Relaxed surfaces of Zn4CdO5 (Pna21)

Miller indices refer to the conventional cell with roughly a = 5.8 Å, b = 16.7 Å, c = 5.3 Å. A slab's termination, or an adsorbate's site, needn't be the most stable one. Unless it was free, the lattice is the bulk crystal's, which may come from another functional.

A (100) slab with OH added as an adsorbate (8 Cd, 1 H, 41 O and 32 Zn atoms, net moment 0.8 μB), relaxed in r2SCAN with the first 50 atoms held:
82
Lattice="5.3036 0 0 0 16.6572 0 0 0 23.9943" pbc="T T F"
O 1.951 1.444 5.908
O 1.962 5.187 6.016
O 1.961 8.399 6.039
Cd 0.074 11.606 6.071
O 2.181 11.641 6.081
O 1.955 14.973 6.111
Zn 0.187 1.622 6.415
Zn 0.168 8.24 6.428
Zn 0.134 15.11 6.35
Zn 0.177 5.048 6.47
Cd 2.649 3.293 6.673
Zn 2.634 6.786 6.818
Zn 2.615 13.34 6.84
O 4.58 13.47 6.759
Zn 2.617 9.974 6.92
Zn 2.627 16.589 6.877
O 4.6 0.042 7.038
O 4.823 3.326 7
O 4.595 6.644 7.039
O 4.592 9.828 7.016
O 1.931 6.861 8.743
O 1.953 16.613 8.821
O 1.96 3.156 8.85
Zn 5.286 9.897 8.898
O 1.949 10.005 8.859
O 2.184 13.334 8.859
Cd 5.276 13.368 8.876
Zn 5.295 0.057 8.96
Zn 0.013 3.285 8.977
Zn 5.289 6.704 8.962
Zn 2.622 1.563 9.739
Cd 2.614 5.034 9.695
O 4.591 11.503 9.713
Zn 2.626 11.63 9.722
O 4.603 1.678 9.833
O 4.834 4.996 9.813
O 4.596 8.302 9.848
Zn 2.61 8.388 9.761
Zn 2.614 15.021 9.771
O 4.587 15.166 9.897
O 1.935 1.491 11.598
O 1.944 8.355 11.646
Zn 5.266 1.636 11.724
Zn 5.261 8.269 11.733
O 2.182 11.661 11.681
O 1.952 14.979 11.661
Zn 5.278 5.028 11.772
O 1.939 5.155 11.781
Cd 5.266 11.623 11.799
Zn 5.274 15.094 11.755
Zn 2.656 13.362 12.527
Zn 2.634 16.61 12.543
O 4.82 3.32 12.631
O 4.571 6.65 12.568
Zn 2.624 6.764 12.598
Zn 2.609 9.913 12.624
O 4.604 13.505 12.64
O 4.598 0.042 12.668
Cd 2.593 3.325 12.713
O 4.572 9.803 12.73
O 1.801 6.811 14.309
Zn 5.184 6.658 14.5
O 1.909 9.907 14.548
O 2.162 13.304 14.516
O 1.929 16.654 14.475
Zn 5.246 0.089 14.608
Zn 5.205 3.381 14.661
Zn 5.228 9.806 14.652
O 1.872 3.307 14.835
Cd 5.274 13.339 14.813
Zn 2.766 11.532 15.037
Zn 2.798 15.042 15.06
Zn 2.706 1.642 15.16
O 4.549 1.71 15.336
O 4.611 5.045 15.338
O 4.471 8.218 15.343
O 4.577 11.436 15.429
Zn 2.569 8.219 15.48
O 4.577 15.211 15.541
Cd 2.499 5.233 15.78
O 2.137 7.048 17.013
H 1.214 7.114 17.282

A (100) slab with OH added as an adsorbate (8 Cd, 1 H, 41 O and 32 Zn atoms, net moment 0.6 μB), relaxed in r2SCAN with the first 50 atoms held:
82
Lattice="5.3036 0 0 0 16.6572 0 0 0 23.9943" pbc="T T F"
O 1.951 1.444 5.908
O 1.962 5.187 6.016
O 1.961 8.399 6.039
Cd 0.074 11.606 6.071
O 2.181 11.641 6.081
O 1.955 14.973 6.111
Zn 0.187 1.622 6.415
Zn 0.168 8.24 6.428
Zn 0.134 15.11 6.35
Zn 0.177 5.048 6.47
Cd 2.649 3.293 6.673
Zn 2.634 6.786 6.818
Zn 2.615 13.34 6.84
O 4.58 13.47 6.759
Zn 2.617 9.974 6.92
Zn 2.627 16.589 6.877
O 4.6 0.042 7.038
O 4.823 3.326 7
O 4.595 6.644 7.039
O 4.592 9.828 7.016
O 1.931 6.861 8.743
O 1.953 16.613 8.821
O 1.96 3.156 8.85
Zn 5.286 9.897 8.898
O 1.949 10.005 8.859
O 2.184 13.334 8.859
Cd 5.276 13.368 8.876
Zn 5.295 0.057 8.96
Zn 0.013 3.285 8.977
Zn 5.289 6.704 8.962
Zn 2.622 1.563 9.739
Cd 2.614 5.034 9.695
O 4.591 11.503 9.713
Zn 2.626 11.63 9.722
O 4.603 1.678 9.833
O 4.834 4.996 9.813
O 4.596 8.302 9.848
Zn 2.61 8.388 9.761
Zn 2.614 15.021 9.771
O 4.587 15.166 9.897
O 1.935 1.491 11.598
O 1.944 8.355 11.646
Zn 5.266 1.636 11.724
Zn 5.261 8.269 11.733
O 2.182 11.661 11.681
O 1.952 14.979 11.661
Zn 5.278 5.028 11.772
O 1.939 5.155 11.781
Cd 5.266 11.623 11.799
Zn 5.274 15.094 11.755
Zn 2.633 9.962 12.537
Zn 2.627 16.597 12.546
O 4.575 0.045 12.605
O 4.819 3.331 12.623
O 4.598 6.656 12.634
Zn 2.63 6.755 12.597
Zn 2.643 13.409 12.599
O 4.599 13.494 12.62
Cd 2.595 3.242 12.713
O 4.58 9.791 12.746
O 1.82 16.63 14.292
Zn 5.205 0.084 14.538
O 1.935 6.82 14.492
O 1.942 10.039 14.47
Zn 5.222 3.285 14.642
Zn 5.256 6.683 14.567
O 2.168 13.44 14.592
Zn 5.276 9.891 14.664
O 1.872 3.092 14.838
Cd 5.266 13.405 14.794
Zn 2.782 11.685 15.032
Zn 2.806 8.427 15.057
O 4.438 1.68 15.218
Cd 2.673 4.991 15.396
O 4.791 5.004 15.367
O 4.606 8.267 15.435
O 4.584 11.489 15.431
Zn 2.646 15.229 15.431
Zn 2.576 1.394 15.512
O 4.545 15.236 15.477
O 2.338 16.629 16.86
H 3.074 16.607 17.481

A (100) slab (8 Cd, 40 O and 32 Zn atoms), relaxed in r2SCAN with the first 50 atoms held:
80
Lattice="5.3036 0 0 0 16.6572 0 0 0 23.9943" pbc="T T F"
O 1.951 1.444 5.908
O 1.962 5.187 6.016
O 1.961 8.399 6.039
Cd 0.074 11.606 6.071
O 2.181 11.641 6.081
O 1.955 14.973 6.111
Zn 0.187 1.622 6.415
Zn 0.168 8.24 6.428
Zn 0.134 15.11 6.35
Zn 0.177 5.048 6.47
Cd 2.649 3.293 6.673
Zn 2.634 6.786 6.818
Zn 2.615 13.34 6.84
O 4.58 13.47 6.759
Zn 2.617 9.974 6.92
Zn 2.627 16.589 6.877
O 4.6 0.042 7.038
O 4.823 3.326 7
O 4.595 6.644 7.039
O 4.592 9.828 7.016
O 1.931 6.861 8.743
O 1.953 16.613 8.821
O 1.96 3.156 8.85
Zn 5.286 9.897 8.898
O 1.949 10.005 8.859
O 2.184 13.334 8.859
Cd 5.276 13.368 8.876
Zn 5.295 0.057 8.96
Zn 0.013 3.285 8.977
Zn 5.289 6.704 8.962
Zn 2.622 1.563 9.739
Cd 2.614 5.034 9.695
O 4.591 11.503 9.713
Zn 2.626 11.63 9.722
O 4.603 1.678 9.833
O 4.834 4.996 9.813
O 4.596 8.302 9.848
Zn 2.61 8.388 9.761
Zn 2.614 15.021 9.771
O 4.587 15.166 9.897
O 1.935 1.491 11.598
O 1.944 8.355 11.646
Zn 5.266 1.636 11.724
Zn 5.261 8.269 11.733
O 2.182 11.661 11.681
O 1.952 14.979 11.661
Zn 5.278 5.028 11.772
O 1.939 5.155 11.781
Cd 5.266 11.623 11.799
Zn 5.274 15.094 11.755
Zn 2.636 9.954 12.533
Zn 2.665 13.372 12.517
Zn 2.643 16.6 12.534
Cd 2.624 3.289 12.618
O 4.836 3.323 12.634
O 4.6 6.652 12.635
Zn 2.633 6.761 12.595
O 4.612 13.501 12.644
O 4.605 0.044 12.673
O 4.583 9.796 12.751
O 1.939 6.831 14.478
O 1.944 10.011 14.456
O 2.171 13.331 14.495
O 1.948 16.614 14.456
Zn 5.278 0.068 14.618
Zn 5.266 6.684 14.574
O 1.927 3.186 14.734
Zn 5.265 3.317 14.654
Zn 5.287 9.871 14.676
Cd 5.301 13.364 14.821
Zn 2.828 11.608 15.024
Zn 2.785 1.547 15.143
Zn 2.823 8.415 15.07
Zn 2.84 15.035 15.079
O 4.606 1.684 15.384
O 4.831 5.016 15.412
Cd 2.724 5.052 15.419
O 4.616 8.259 15.459
O 4.612 11.47 15.478
O 4.604 15.213 15.587

A (100) slab with OH added as an adsorbate (8 Cd, 1 H, 41 O and 32 Zn atoms, net moment 1 μB), relaxed in HSE06+D4 with the first 50 atoms held:
82
Lattice="5.3036 0 0 0 16.6572 0 0 0 23.9943" pbc="T T F"
O 1.951 1.444 5.908
O 1.962 5.187 6.016
O 1.961 8.399 6.039
Cd 0.074 11.606 6.071
O 2.181 11.641 6.081
O 1.955 14.973 6.111
Zn 0.187 1.622 6.415
Zn 0.168 8.24 6.428
Zn 0.134 15.11 6.35
Zn 0.177 5.048 6.47
Cd 2.649 3.293 6.673
Zn 2.634 6.786 6.818
Zn 2.615 13.34 6.84
O 4.58 13.47 6.759
Zn 2.617 9.974 6.92
Zn 2.627 16.589 6.877
O 4.6 0.042 7.038
O 4.823 3.326 7
O 4.595 6.644 7.039
O 4.592 9.828 7.016
O 1.931 6.861 8.743
O 1.953 16.613 8.821
O 1.96 3.156 8.85
Zn 5.286 9.897 8.898
O 1.949 10.005 8.859
O 2.184 13.334 8.859
Cd 5.276 13.368 8.876
Zn 5.295 0.057 8.96
Zn 0.013 3.285 8.977
Zn 5.289 6.704 8.962
Zn 2.622 1.563 9.739
Cd 2.614 5.034 9.695
O 4.591 11.503 9.713
Zn 2.626 11.63 9.722
O 4.603 1.678 9.833
O 4.834 4.996 9.813
O 4.596 8.302 9.848
Zn 2.61 8.388 9.761
Zn 2.614 15.021 9.771
O 4.587 15.166 9.897
O 1.935 1.491 11.598
O 1.944 8.355 11.646
Zn 5.266 1.636 11.724
Zn 5.261 8.269 11.733
O 2.182 11.661 11.681
O 1.952 14.979 11.661
Zn 5.278 5.028 11.772
O 1.939 5.155 11.781
Cd 5.266 11.623 11.799
Zn 5.274 15.094 11.755
Zn 2.664 13.377 12.511
Zn 2.636 16.616 12.535
O 4.806 3.326 12.625
O 4.58 6.664 12.573
Zn 2.625 6.755 12.576
Zn 2.611 9.922 12.584
O 4.614 13.481 12.631
O 4.598 0.034 12.66
Cd 2.596 3.319 12.68
O 4.579 9.8 12.762
O 1.86 6.822 14.326
Zn 5.259 6.526 14.428
O 1.936 0.007 14.462
O 2.167 13.329 14.499
Zn 5.251 0.097 14.603
Zn 0.007 9.99 14.589
O 1.97 9.955 14.555
Zn 5.225 3.361 14.669
O 1.905 3.321 14.797
Cd 5.295 13.392 14.79
Zn 2.806 11.607 15.057
Zn 2.802 15.074 15.071
Zn 2.719 1.65 15.16
O 4.505 8.277 15.162
O 4.557 1.703 15.346
O 4.675 5.034 15.393
Zn 2.498 8.26 15.446
O 4.61 11.498 15.478
O 4.581 15.212 15.545
Cd 2.571 5.215 15.733
O 2.404 7.104 17.002
H 1.656 7.19 17.594

A (100) slab with OH added as an adsorbate (8 Cd, 1 H, 41 O and 32 Zn atoms, net moment 1 μB), relaxed in HSE06+D4 with the first 50 atoms held:
82
Lattice="5.3036 0 0 0 16.6572 0 0 0 23.9943" pbc="T T F"
O 1.951 1.444 5.908
O 1.962 5.187 6.016
O 1.961 8.399 6.039
Cd 0.074 11.606 6.071
O 2.181 11.641 6.081
O 1.955 14.973 6.111
Zn 0.187 1.622 6.415
Zn 0.168 8.24 6.428
Zn 0.134 15.11 6.35
Zn 0.177 5.048 6.47
Cd 2.649 3.293 6.673
Zn 2.634 6.786 6.818
Zn 2.615 13.34 6.84
O 4.58 13.47 6.759
Zn 2.617 9.974 6.92
Zn 2.627 16.589 6.877
O 4.6 0.042 7.038
O 4.823 3.326 7
O 4.595 6.644 7.039
O 4.592 9.828 7.016
O 1.931 6.861 8.743
O 1.953 16.613 8.821
O 1.96 3.156 8.85
Zn 5.286 9.897 8.898
O 1.949 10.005 8.859
O 2.184 13.334 8.859
Cd 5.276 13.368 8.876
Zn 5.295 0.057 8.96
Zn 0.013 3.285 8.977
Zn 5.289 6.704 8.962
Zn 2.622 1.563 9.739
Cd 2.614 5.034 9.695
O 4.591 11.503 9.713
Zn 2.626 11.63 9.722
O 4.603 1.678 9.833
O 4.834 4.996 9.813
O 4.596 8.302 9.848
Zn 2.61 8.388 9.761
Zn 2.614 15.021 9.771
O 4.587 15.166 9.897
O 1.935 1.491 11.598
O 1.944 8.355 11.646
Zn 5.266 1.636 11.724
Zn 5.261 8.269 11.733
O 2.182 11.661 11.681
O 1.952 14.979 11.661
Zn 5.278 5.028 11.772
O 1.939 5.155 11.781
Cd 5.266 11.623 11.799
Zn 5.274 15.094 11.755
Zn 2.636 9.949 12.529
Zn 2.634 16.609 12.519
O 4.587 0.032 12.611
O 4.8 3.322 12.624
Zn 2.629 6.748 12.593
O 4.594 6.663 12.623
Zn 2.644 13.403 12.56
Cd 2.589 3.252 12.696
O 4.586 9.818 12.742
O 4.605 13.494 12.654
O 1.871 16.619 14.284
Zn 5.277 0.247 14.46
O 1.925 6.802 14.481
O 1.942 10.033 14.463
Zn 5.242 6.67 14.566
O 2.202 13.411 14.602
Zn 5.223 3.296 14.663
Zn 5.273 9.865 14.664
Cd 0.032 13.255 14.71
O 1.889 3.088 14.803
Zn 2.782 8.393 15.065
Zn 2.797 11.631 15.064
O 4.491 1.684 15.345
O 4.567 15.2 15.269
Cd 2.662 4.976 15.39
O 4.759 5.012 15.378
O 4.586 8.266 15.427
Zn 2.564 15.196 15.401
Zn 2.623 1.398 15.509
O 4.594 11.472 15.491
O 2.351 16.504 16.842
H 2.968 16.484 17.574

A (100) slab (8 Cd, 40 O and 32 Zn atoms), relaxed in HSE06+D4 with the first 50 atoms held:
80
Lattice="5.3036 0 0 0 16.6572 0 0 0 23.9943" pbc="T T F"
O 1.951 1.444 5.908
O 1.962 5.187 6.016
O 1.961 8.399 6.039
Cd 0.074 11.606 6.071
O 2.181 11.641 6.081
O 1.955 14.973 6.111
Zn 0.187 1.622 6.415
Zn 0.168 8.24 6.428
Zn 0.134 15.11 6.35
Zn 0.177 5.048 6.47
Cd 2.649 3.293 6.673
Zn 2.634 6.786 6.818
Zn 2.615 13.34 6.84
O 4.58 13.47 6.759
Zn 2.617 9.974 6.92
Zn 2.627 16.589 6.877
O 4.6 0.042 7.038
O 4.823 3.326 7
O 4.595 6.644 7.039
O 4.592 9.828 7.016
O 1.931 6.861 8.743
O 1.953 16.613 8.821
O 1.96 3.156 8.85
Zn 5.286 9.897 8.898
O 1.949 10.005 8.859
O 2.184 13.334 8.859
Cd 5.276 13.368 8.876
Zn 5.295 0.057 8.96
Zn 0.013 3.285 8.977
Zn 5.289 6.704 8.962
Zn 2.622 1.563 9.739
Cd 2.614 5.034 9.695
O 4.591 11.503 9.713
Zn 2.626 11.63 9.722
O 4.603 1.678 9.833
O 4.834 4.996 9.813
O 4.596 8.302 9.848
Zn 2.61 8.388 9.761
Zn 2.614 15.021 9.771
O 4.587 15.166 9.897
O 1.935 1.491 11.598
O 1.944 8.355 11.646
Zn 5.266 1.636 11.724
Zn 5.261 8.269 11.733
O 2.182 11.661 11.681
O 1.952 14.979 11.661
Zn 5.278 5.028 11.772
O 1.939 5.155 11.781
Cd 5.266 11.623 11.799
Zn 5.274 15.094 11.755
Zn 2.64 9.954 12.518
Zn 2.669 13.371 12.5
Zn 2.644 16.6 12.522
Cd 2.628 3.289 12.579
O 4.82 3.323 12.613
O 4.6 6.653 12.623
Zn 2.637 6.761 12.58
O 4.614 13.492 12.621
O 4.603 0.043 12.661
O 4.586 9.806 12.728
O 1.952 10.013 14.443
O 1.955 16.621 14.445
O 1.949 6.821 14.467
O 2.17 13.335 14.479
Zn 5.28 0.067 14.602
Zn 5.276 3.312 14.622
Zn 5.274 6.686 14.563
Zn 5.287 9.879 14.649
O 1.941 3.197 14.686
Cd 0.003 13.369 14.78
Zn 2.824 11.613 15.012
Zn 2.781 1.56 15.129
Zn 2.812 8.412 15.059
Zn 2.832 15.038 15.071
O 4.605 1.686 15.356
Cd 2.735 5.046 15.381
O 4.823 5.012 15.376
O 4.612 8.267 15.424
O 4.616 11.488 15.433
O 4.604 15.2 15.549
